Relaxed structures from a DFT study of interstitial H at the P core of the 90° Shockley partial in InP (F-43m)

They can include metastable forms and reference structures, such as a clean host or a free molecule. Learned potentials proposed many of the starting structures, and made any amorphous part.

The defect in the dipole's cell (HIn288P288, charge -2, net moment 1 μB), relaxed in r2SCAN:
577
Lattice="20.4103 -20.5032 0.021 22.9027 20.5032 -0.0398 0 0 16.707" pbc="T T T"
P 21.242 -17.527 0.048
In 23.633 -16.665 0.038
P 16.301 -14.093 0.04
P 23.519 -14.107 0.018
In 18.719 -13.238 0.031
P 11.419 -10.674 0.043
P 18.68 -10.675 0.017
In 13.843 -9.799 0.01
In 21.094 -9.824 0.006
In 8.95 -6.374 0.034
P 8.856 -3.819 0.035
In 3.974 -2.989 0.038
P 39.711 -0.432 0.033
In 8.201 0.401 0.049
In 39.369 3.838 -0.01
P 24.6 6.418 -0.021
P 31.89 6.355 0.022
P 17.444 6.457 -0.013
In 34.317 7.242 -0.015
In 19.832 7.305 -0.019
In 27.024 7.256 -0.016
P 27.054 9.819 -0.004
P 19.835 9.854 -0.005
In 15.041 10.664 0.009
In 22.234 10.7 -0.009
In 29.473 10.674 0.012
P 29.441 13.237 0.003
P 22.182 13.252 0.002
In 17.357 14.119 0.015
In 24.586 14.1 -0.001
P 24.468 16.654 0.002
In 19.602 17.52 0.019
P 37.634 -3.839 0.066
In 33.017 -3.062 0.11
P 3.586 -0.447 0.106
In 37.229 0.307 0.134
In 1.171 0.422 0.062
P 14.99 13.205 0.053
In 14.543 0.6 0.192
P 33.647 -0.695 0.52
In 12.061 0.597 1.47
P 12.749 -3.724 1.939
P 29.798 -0.573 1.95
In 25.383 0.43 1.944
In 12.668 -6.302 2.043
P 27.148 -3.908 2.042
In 29.544 -3.109 2.029
P 22.93 -0.426 2.031
P 11.435 3.04 2.018
P 25.702 2.981 2.032
In 28.162 3.798 2.032
In 6.771 3.894 2.046
In 13.794 3.948 2.04
In 9.079 7.282 2.026
P 17.648 -17.515 2.148
In 20.052 -16.659 2.138
P 19.926 -14.1 2.118
P 27.097 -14.064 2.071
In 15.101 -13.205 2.132
In 22.33 -13.25 2.106
P 22.281 -10.693 2.094
P 29.458 -10.683 2.062
P 15.053 -10.645 2.114
In 31.871 -9.887 2.068
In 10.212 -9.772 2.133
In 17.486 -9.805 2.109
In 24.68 -9.837 2.085
P 31.855 -7.358 2.058
P 24.691 -7.287 2.074
P 10.23 -7.185 2.12
P 17.516 -7.243 2.105
In 27.092 -6.456 2.061
In 19.942 -6.397 2.088
P 5.232 -3.825 2.138
P 20.084 -3.838 2.085
In 22.509 -2.966 2.055
In 15.272 -2.928 2.059
P 15.901 -0.443 2.111
In 18.268 0.434 2.092
In 40.895 0.425 2.109
H 34.02 2.656 2.149
P 4.412 2.972 2.1
P 18.506 2.99 2.068
In 20.896 3.867 2.064
In 36.205 3.95 2.132
P 21.002 6.424 2.071
P 28.246 6.373 2.063
P 35.551 6.399 2.106
P 13.849 6.48 2.068
In 30.68 7.22 2.121
In 16.249 7.285 2.075
In 23.406 7.284 2.07
P 16.244 9.827 2.09
P 23.435 9.841 2.082
P 30.707 9.805 2.1
In 18.628 10.701 2.083
In 25.846 10.695 2.084
P 18.57 13.249 2.092
P 25.813 13.254 2.091
In 20.961 14.1 2.09
In 28.228 14.119 2.095
P 20.837 16.648 2.093
In 23.224 17.506 2.086
P 22.898 20.057 2.09
In 34.221 -6.442 2.176
P 34.148 -3.916 2.246
In 7.652 -2.922 2.163
In 36.478 -2.873 2.162
P 36.018 -0.384 2.226
In 4.818 0.427 2.17
P 32.594 2.689 2.17
P 7.268 -0.381 2.273
In 32.184 0.13 2.358
P 12.323 -0.424 3.857
In 28.763 0.403 4.032
P 28.24 -7.343 4.149
In 30.657 -6.6 4.146
P 30.627 -4.087 4.097
P 23.65 -3.851 4.149
In 26.057 -2.998 4.133
In 11.642 -2.887 4.098
P 26.375 -0.45 4.113
In 21.774 0.442 4.147
In 37.429 0.359 4.129
P 14.928 2.975 4.112
P 22.08 2.993 4.144
In 17.313 3.845 4.148
In 10.278 3.939 4.119
In 24.502 3.853 4.126
P 24.616 6.417 4.148
P 10.27 6.479 4.115
In 27.039 7.271 4.149
P 21.247 -17.524 4.228
In 23.644 -16.668 4.212
P 16.317 -14.084 4.219
P 23.519 -14.112 4.195
In 25.913 -13.257 4.177
In 18.731 -13.233 4.208
P 11.42 -10.685 4.214
P 18.687 -10.675 4.194
P 25.857 -10.707 4.17
In 28.256 -9.88 4.155
In 13.833 -9.767 4.201
In 21.099 -9.827 4.183
P 21.129 -7.27 4.173
P 13.856 -7.183 4.166
In 16.305 -6.363 4.191
In 23.533 -6.406 4.161
In 9.028 -6.245 4.212
P 37.691 -3.851 4.205
P 16.42 -3.8 4.19
P 9.07 -3.64 4.219
In 3.942 -2.996 4.215
In 18.885 -2.961 4.167
P 3.568 -0.451 4.208
P 19.345 -0.429 4.219
In 1.159 0.425 4.209
In 14.717 0.403 4.188
P 29.315 2.928 4.165
P 7.89 3.101 4.156
In 39.393 3.854 4.233
P 31.888 6.318 4.223
P 17.41 6.403 4.162
In 34.313 7.23 4.225
In 12.665 7.297 4.156
In 19.802 7.274 4.158
P 12.651 9.831 4.153
P 19.819 9.829 4.168
P 27.08 9.842 4.164
In 15.051 10.656 4.18
In 22.218 10.688 4.17
In 29.502 10.722 4.179
P 15.021 13.189 4.21
P 22.168 13.242 4.18
P 29.51 13.304 4.175
In 17.384 14.11 4.187
In 24.571 14.093 4.177
P 24.443 16.646 4.18
In 19.655 17.514 4.197
P 39.858 -0.437 4.253
P 36.981 2.953 4.291
In 32.936 -3.135 4.352
In 8.38 0.585 4.401
In 31.811 3.728 4.369
P 32.227 -0.649 4.923
In 10.862 0.589 5.663
P 30.184 -0.669 5.864
P 29.458 -10.683 6.247
P 24.7 -7.278 6.249
In 27.106 -6.456 6.238
P 27.174 -3.905 6.22
P 20.08 -3.848 6.247
In 29.579 -3.154 6.174
In 22.501 -2.978 6.24
P 22.901 -0.438 6.243
P 36.222 -0.428 6.235
In 25.3 0.456 6.22
P 11.446 3.037 6.181
P 18.482 2.985 6.24
P 25.666 3 6.233
In 13.833 3.865 6.216
In 20.887 3.852 6.229
In 28.106 3.85 6.222
P 13.846 6.419 6.225
P 20.997 6.413 6.242
P 28.233 6.412 6.247
In 9.079 7.277 6.216
In 16.234 7.27 6.25
In 23.404 7.271 6.236
In 20.07 -16.652 6.329
P 19.928 -14.094 6.302
P 27.095 -14.07 6.28
In 15.091 -13.222 6.305
In 22.332 -13.247 6.286
P 15.056 -10.654 6.28
P 22.285 -10.689 6.274
In 31.863 -9.868 6.265
In 10.216 -9.773 6.302
In 17.482 -9.813 6.28
In 24.684 -9.83 6.255
P 17.521 -7.254 6.264
P 31.85 -7.336 6.26
P 10.229 -7.186 6.297
In 34.241 -6.492 6.318
In 19.943 -6.403 6.26
In 12.667 -6.301 6.279
P 5.208 -3.853 6.292
P 12.738 -3.718 6.279
In 36.509 -2.98 6.288
In 7.616 -2.928 6.285
In 15.24 -2.91 6.301
P 7.012 -0.439 6.331
In 4.646 0.419 6.331
In 18.111 0.44 6.294
In 40.966 0.439 6.339
P 4.398 2.978 6.288
In 6.77 3.883 6.272
In 35.666 3.853 6.33
P 35.573 6.414 6.299
In 30.674 7.248 6.291
P 16.24 9.816 6.267
P 23.431 9.829 6.253
P 30.703 9.826 6.271
In 18.627 10.688 6.258
In 25.843 10.679 6.253
P 18.578 13.236 6.271
P 25.802 13.237 6.261
In 20.968 14.098 6.276
In 28.215 14.098 6.257
P 20.851 16.648 6.29
In 23.237 17.513 6.282
P 22.972 20.07 6.303
P 17.67 -17.512 6.367
P 34.187 -3.961 6.384
P 15.653 -0.374 6.413
P 33.246 2.923 6.375
In 33.813 0.396 6.65
P 10.587 -0.44 8.036
In 29.11 0.415 8.082
P 26.605 -0.435 8.205
P 25.874 -10.659 8.346
In 28.279 -9.831 8.332
P 28.288 -7.284 8.329
P 13.888 -7.233 8.342
In 30.692 -6.458 8.339
In 23.539 -6.4 8.339
P 30.739 -3.912 8.301
P 16.47 -3.843 8.346
P 23.675 -3.84 8.324
In 18.91 -2.982 8.342
In 26.086 -2.964 8.298
In 11.27 -2.908 8.272
P 19.341 -0.448 8.334
In 21.739 0.45 8.314
P 7.949 2.977 8.336
P 22.058 2.999 8.326
P 29.397 2.963 8.26
P 15.008 3.108 8.328
In 10.306 3.894 8.279
In 17.379 3.915 8.332
In 24.477 3.869 8.319
P 10.267 6.439 8.296
P 24.597 6.424 8.333
P 17.444 6.457 8.337
In 12.667 7.256 8.312
In 19.832 7.305 8.334
In 27.021 7.263 8.339
P 12.656 9.793 8.316
P 27.052 9.824 8.349
P 19.835 9.854 8.349
In 22.235 10.698 8.346
P 21.256 -17.523 8.42
In 23.643 -16.658 8.399
P 16.292 -14.093 8.4
P 23.528 -14.099 8.376
In 18.709 -13.241 8.389
In 25.909 -13.205 8.353
P 11.416 -10.671 8.397
P 18.677 -10.677 8.373
In 13.841 -9.804 8.375
In 21.092 -9.824 8.362
P 21.129 -7.263 8.352
In 8.948 -6.372 8.387
In 16.326 -6.396 8.358
P 37.666 -3.877 8.389
P 8.855 -3.817 8.388
In 3.977 -2.99 8.398
P 39.751 -0.439 8.39
In 8.201 0.402 8.403
In 37.308 0.356 8.385
P 36.892 2.932 8.398
In 31.892 3.757 8.413
In 39.297 3.843 8.393
P 31.889 6.347 8.375
In 34.311 7.245 8.386
In 15.045 10.653 8.357
In 29.472 10.677 8.362
P 15 13.194 8.4
P 22.185 13.25 8.362
P 29.44 13.24 8.354
In 17.377 14.084 8.359
In 24.588 14.099 8.356
P 24.472 16.652 8.366
In 19.624 17.509 8.372
In 33.124 -3.059 8.51
P 3.603 -0.448 8.474
In 1.195 0.428 8.45
In 14.542 0.599 8.545
P 33.806 -0.643 9.009
In 12.06 0.596 9.823
P 12.748 -3.723 10.292
P 29.941 -0.505 10.265
In 25.372 0.44 10.298
P 27.098 -14.063 10.426
P 22.286 -10.688 10.447
P 29.457 -10.684 10.416
In 31.869 -9.896 10.419
In 24.686 -9.825 10.437
P 31.85 -7.367 10.41
P 24.709 -7.272 10.425
In 19.935 -6.404 10.441
In 27.112 -6.429 10.412
In 12.668 -6.301 10.397
P 27.197 -3.874 10.387
P 20.08 -3.843 10.438
In 29.598 -3.05 10.377
In 22.505 -2.966 10.406
In 15.27 -2.927 10.413
P 35.964 -0.513 10.357
P 22.925 -0.425 10.385
In 18.264 0.436 10.448
P 11.435 3.039 10.371
P 18.501 2.992 10.422
P 25.704 2.989 10.383
In 28.17 3.805 10.38
In 6.778 3.895 10.401
In 13.795 3.946 10.393
In 20.89 3.871 10.419
P 21 6.428 10.427
P 28.244 6.38 10.414
P 13.85 6.477 10.42
In 9.08 7.281 10.379
In 16.251 7.28 10.428
In 23.405 7.287 10.426
P 16.246 9.821 10.442
P 23.434 9.843 10.439
P 30.705 9.816 10.449
In 18.63 10.696 10.44
In 25.846 10.695 10.44
P 25.814 13.254 10.449
In 20.962 14.098 10.449
In 23.221 17.507 10.447
P 17.64 -17.515 10.506
In 20.043 -16.656 10.496
P 19.924 -14.098 10.473
In 15.028 -13.277 10.485
In 22.329 -13.245 10.46
P 15.036 -10.692 10.467
In 10.213 -9.765 10.486
In 17.462 -9.828 10.462
P 17.509 -7.26 10.458
P 10.229 -7.18 10.473
In 34.225 -6.498 10.531
P 5.235 -3.826 10.496
In 36.501 -3.003 10.492
In 7.654 -2.923 10.519
P 15.898 -0.442 10.465
In 4.829 0.427 10.536
In 40.87 0.429 10.492
P 33.033 2.851 10.541
P 4.421 2.972 10.457
In 35.561 3.677 10.48
P 35.513 6.297 10.453
In 30.678 7.232 10.464
P 18.571 13.245 10.456
In 28.229 14.118 10.45
P 20.833 16.648 10.46
P 22.877 20.056 10.457
P 34.161 -3.973 10.632
P 7.276 -0.382 10.631
In 32.297 0.354 10.768
P 12.323 -0.423 12.211
In 28.793 0.412 12.327
P 30.627 -4.088 12.442
P 26.402 -0.445 12.444
P 23.519 -14.111 12.547
In 25.912 -13.256 12.53
P 18.678 -10.687 12.545
P 25.856 -10.705 12.522
In 28.254 -9.878 12.508
In 13.833 -9.772 12.543
In 21.09 -9.833 12.534
P 21.128 -7.274 12.523
P 28.239 -7.341 12.5
P 13.856 -7.187 12.518
In 30.656 -6.603 12.499
In 16.304 -6.366 12.541
In 23.533 -6.406 12.509
P 23.657 -3.85 12.493
P 16.42 -3.802 12.542
In 18.884 -2.961 12.519
In 26.063 -2.992 12.47
In 11.643 -2.886 12.452
In 14.717 0.404 12.543
In 21.771 0.443 12.501
In 37.193 0.377 12.489
P 29.347 2.934 12.493
P 14.928 2.976 12.467
P 22.077 2.994 12.495
P 7.893 3.099 12.511
In 17.312 3.846 12.504
In 39.291 3.833 12.537
In 10.281 3.936 12.473
In 24.498 3.855 12.474
P 17.41 6.404 12.518
P 24.616 6.418 12.502
P 10.27 6.476 12.468
In 34.31 7.23 12.527
In 12.665 7.291 12.509
In 19.801 7.276 12.516
In 27.04 7.271 12.502
P 12.65 9.824 12.505
P 19.817 9.832 12.53
P 27.081 9.841 12.519
In 15.054 10.636 12.536
In 22.217 10.689 12.527
In 29.503 10.724 12.531
P 22.166 13.243 12.539
P 29.512 13.305 12.53
In 17.376 14.103 12.55
In 24.57 14.093 12.534
P 24.441 16.646 12.539
In 19.628 17.525 12.549
P 21.255 -17.526 12.573
In 23.648 -16.666 12.563
P 16.291 -14.104 12.565
In 18.707 -13.249 12.557
P 11.42 -10.682 12.564
In 9.03 -6.244 12.566
P 37.669 -3.854 12.593
P 9.072 -3.64 12.575
In 3.941 -2.997 12.571
P 3.561 -0.452 12.564
P 19.344 -0.43 12.573
P 39.682 -0.435 12.558
In 1.15 0.422 12.569
P 36.876 2.953 12.561
In 31.852 3.759 12.605
P 31.878 6.347 12.57
P 15.021 13.166 12.572
In 32.929 -3.138 12.71
In 8.386 0.584 12.758
P 32.208 -0.645 13.224
In 10.865 0.589 14.02
P 30.173 -0.676 14.179
In 29.563 -3.166 14.516
P 11.448 3.038 14.537
In 28.108 3.84 14.546
P 17.654 -17.521 14.648
P 19.919 -14.102 14.648
P 27.093 -14.074 14.631
In 22.324 -13.252 14.636
P 15.055 -10.657 14.628
P 22.278 -10.694 14.624
P 29.453 -10.691 14.598
In 31.859 -9.88 14.616
In 17.481 -9.815 14.63
In 24.677 -9.834 14.607
P 31.838 -7.351 14.612
P 17.522 -7.256 14.615
P 24.693 -7.282 14.599
In 27.098 -6.46 14.59
In 19.944 -6.404 14.61
In 12.668 -6.301 14.629
P 5.21 -3.855 14.645
P 27.157 -3.908 14.563
P 20.083 -3.849 14.596
P 12.739 -3.718 14.632
In 22.505 -2.979 14.586
In 7.617 -2.929 14.639
P 22.914 -0.439 14.588
P 36.116 -0.418 14.641
In 18.112 0.44 14.649
In 40.867 0.419 14.644
In 25.318 0.45 14.558
P 4.399 2.976 14.639
P 18.483 2.985 14.595
P 25.667 2.996 14.572
In 35.643 3.844 14.64
In 6.77 3.881 14.625
In 13.834 3.866 14.572
In 20.888 3.851 14.583
P 13.845 6.42 14.581
P 20.998 6.413 14.597
P 28.235 6.404 14.598
P 35.569 6.408 14.62
In 9.077 7.271 14.568
In 16.235 7.27 14.608
In 23.405 7.269 14.591
In 30.669 7.257 14.638
P 16.239 9.815 14.63
P 23.432 9.828 14.608
P 30.702 9.833 14.627
In 18.623 10.697 14.618
In 25.845 10.677 14.608
P 18.566 13.247 14.64
P 25.804 13.235 14.615
In 20.957 14.108 14.628
In 28.217 14.096 14.612
P 20.831 16.659 14.64
In 23.22 17.517 14.631
P 22.903 20.07 14.632
In 20.056 -16.662 14.658
In 15.087 -13.226 14.651
In 10.218 -9.774 14.651
P 10.231 -7.187 14.651
In 34.229 -6.508 14.67
P 34.155 -3.985 14.738
In 36.458 -2.964 14.675
In 15.241 -2.909 14.653
P 7.014 -0.44 14.684
In 4.647 0.418 14.681
P 33.216 2.947 14.682
P 15.654 -0.373 14.767
In 33.664 0.416 15.009
P 10.587 -0.441 16.391
In 29.129 0.387 16.426
P 30.663 -3.97 16.649
In 26.08 -2.97 16.649
In 11.271 -2.909 16.626
P 26.608 -0.443 16.551
P 29.357 2.946 16.601
In 10.305 3.895 16.634
In 25.901 -13.217 16.704
P 25.861 -10.673 16.698
In 28.266 -9.852 16.684
P 21.126 -7.264 16.704
P 28.26 -7.311 16.682
P 13.89 -7.23 16.694
In 30.663 -6.5 16.692
In 16.329 -6.394 16.707
In 23.536 -6.403 16.691
P 16.473 -3.841 16.698
P 23.668 -3.843 16.675
In 18.916 -2.982 16.693
P 19.348 -0.449 16.685
In 21.75 0.446 16.662
P 36.952 2.926 16.68
P 7.948 2.976 16.69
P 22.064 2.995 16.677
P 15.009 3.109 16.683
In 31.819 3.777 16.652
In 17.381 3.915 16.688
In 24.486 3.862 16.667
P 10.266 6.44 16.65
In 12.666 7.258 16.667
P 12.654 9.795 16.671
